Relaxed surfaces of Ca6HfS8 (Fm-3m)

Miller indices refer to the conventional cell with roughly a = 11.3 Å. A slab's termination, or an adsorbate's site, needn't be the most stable one. Unless it was free, the lattice is the bulk crystal's, which may come from another functional.

A (110) slab with H added as an adsorbate (12 Ca, 1 H, 2 Hf and 16 S atoms, net moment 0.6 μB), relaxed in RPBE with the first 19 atoms held:
31
Lattice="8.1204 0 0 0 11.484 0 0 0 23.1404" pbc="T T F"
S 2.226 5.653 6.335
S 5.895 5.831 6.335
Ca 2.173 3.075 6.556
Ca 5.948 8.409 6.556
Ca 0 5.742 8.085
Hf 4.06 5.742 8.054
S 0.114 2.67 8.191
S 8.006 8.814 8.191
S 4.091 3.128 8.32
S 4.029 8.356 8.32
Ca 0 0 8.779
S 5.98 5.729 10.002
S 2.14 5.755 10.002
Ca 6.135 2.872 10.25
Ca 1.985 8.612 10.25
Ca 2.075 2.87 10.391
Ca 6.045 8.614 10.391
S 1.92 0.013 10.638
S 6.2 11.471 10.638
Ca 3.88 5.801 12.156
S 3.99 8.599 12.249
S 0.051 2.536 12.31
S 8.112 8.823 12.28
S 4.225 3.003 12.406
Ca 4.055 11.449 12.533
Hf 0.046 11.375 12.603
Ca 2.001 8.445 14.05
Ca 6.268 2.638 14.092
H 2.725 6.337 14.12
S 6.334 0.031 14.321
S 1.827 11.196 14.329

A (110) slab with H added as an adsorbate (12 Ca, 1 H, 2 Hf and 16 S atoms, net moment 0.9 μB), relaxed in RPBE with the first 19 atoms held:
31
Lattice="8.1204 0 0 0 11.484 0 0 0 23.1404" pbc="T T F"
S 2.226 5.653 6.335
S 5.895 5.831 6.335
Ca 2.173 3.075 6.556
Ca 5.948 8.409 6.556
Ca 0 5.742 8.085
Hf 4.06 5.742 8.054
S 0.114 2.67 8.191
S 8.006 8.814 8.191
S 4.091 3.128 8.32
S 4.029 8.356 8.32
Ca 0 0 8.779
S 5.98 5.729 10.002
S 2.14 5.755 10.002
Ca 6.135 2.872 10.25
Ca 1.985 8.612 10.25
Ca 2.075 2.87 10.391
Ca 6.045 8.614 10.391
S 1.92 0.013 10.638
S 6.2 11.471 10.638
Ca 4.029 5.75 11.965
S 0.055 2.56 12.339
S 8.102 8.901 12.321
S 4.198 2.984 12.377
S 3.939 8.531 12.352
Ca 4.118 0.003 12.518
Hf 7.986 11.471 12.488
Ca 6.225 2.789 14.09
Ca 1.908 8.344 14.096
S 6.335 0.158 14.32
S 1.899 11.152 14.313
H 1.618 0.405 15.41

A (110) slab with H added as an adsorbate (12 Ca, 1 H, 2 Hf and 16 S atoms, net moment 0.8 μB), relaxed in RPBE with the first 19 atoms held:
31
Lattice="8.1204 0 0 0 11.484 0 0 0 23.1404" pbc="T T F"
S 2.226 5.653 6.335
S 5.895 5.831 6.335
Ca 2.173 3.075 6.556
Ca 5.948 8.409 6.556
Ca 0 5.742 8.085
Hf 4.06 5.742 8.054
S 0.114 2.67 8.191
S 8.006 8.814 8.191
S 4.091 3.128 8.32
S 4.029 8.356 8.32
Ca 0 0 8.779
S 5.98 5.729 10.002
S 2.14 5.755 10.002
Ca 6.135 2.872 10.25
Ca 1.985 8.612 10.25
Ca 2.075 2.87 10.391
Ca 6.045 8.614 10.391
S 1.92 0.013 10.638
S 6.2 11.471 10.638
Ca 4.081 5.746 11.972
H 1.822 11.379 12.093
S 8.075 2.553 12.34
S 4.135 2.968 12.317
S 8.028 8.959 12.34
S 3.904 8.528 12.355
Ca 4.155 0.044 12.594
Hf 7.782 0.049 12.75
Ca 6.108 2.996 14.132
Ca 1.876 8.752 14.069
S 1.792 11.414 14.117
S 6.151 0.275 14.497

A (110) slab (12 Ca, 2 Hf and 16 S atoms), relaxed in RPBE with the first 19 atoms held:
30
Lattice="8.1204 0 0 0 11.484 0 0 0 23.1404" pbc="T T F"
S 2.226 5.653 6.335
S 5.895 5.831 6.335
Ca 2.173 3.075 6.556
Ca 5.948 8.409 6.556
Ca 0 5.742 8.085
Hf 4.06 5.742 8.054
S 0.114 2.67 8.191
S 8.006 8.814 8.191
S 4.091 3.128 8.32
S 4.029 8.356 8.32
Ca 0 0 8.779
S 5.98 5.729 10.002
S 2.14 5.755 10.002
Ca 6.135 2.872 10.25
Ca 1.985 8.612 10.25
Ca 2.075 2.87 10.391
Ca 6.045 8.614 10.391
S 1.92 0.013 10.638
S 6.2 11.471 10.638
Ca 4.064 5.739 11.859
S 0.031 2.609 12.328
S 8.089 8.868 12.312
S 4.18 3.069 12.448
S 3.938 8.407 12.448
Hf 0 11.479 12.586
Ca 4.059 11.477 12.565
Ca 6.232 2.656 14.091
Ca 1.879 8.802 14.078
S 6.286 0.076 14.309
S 1.829 11.379 14.311
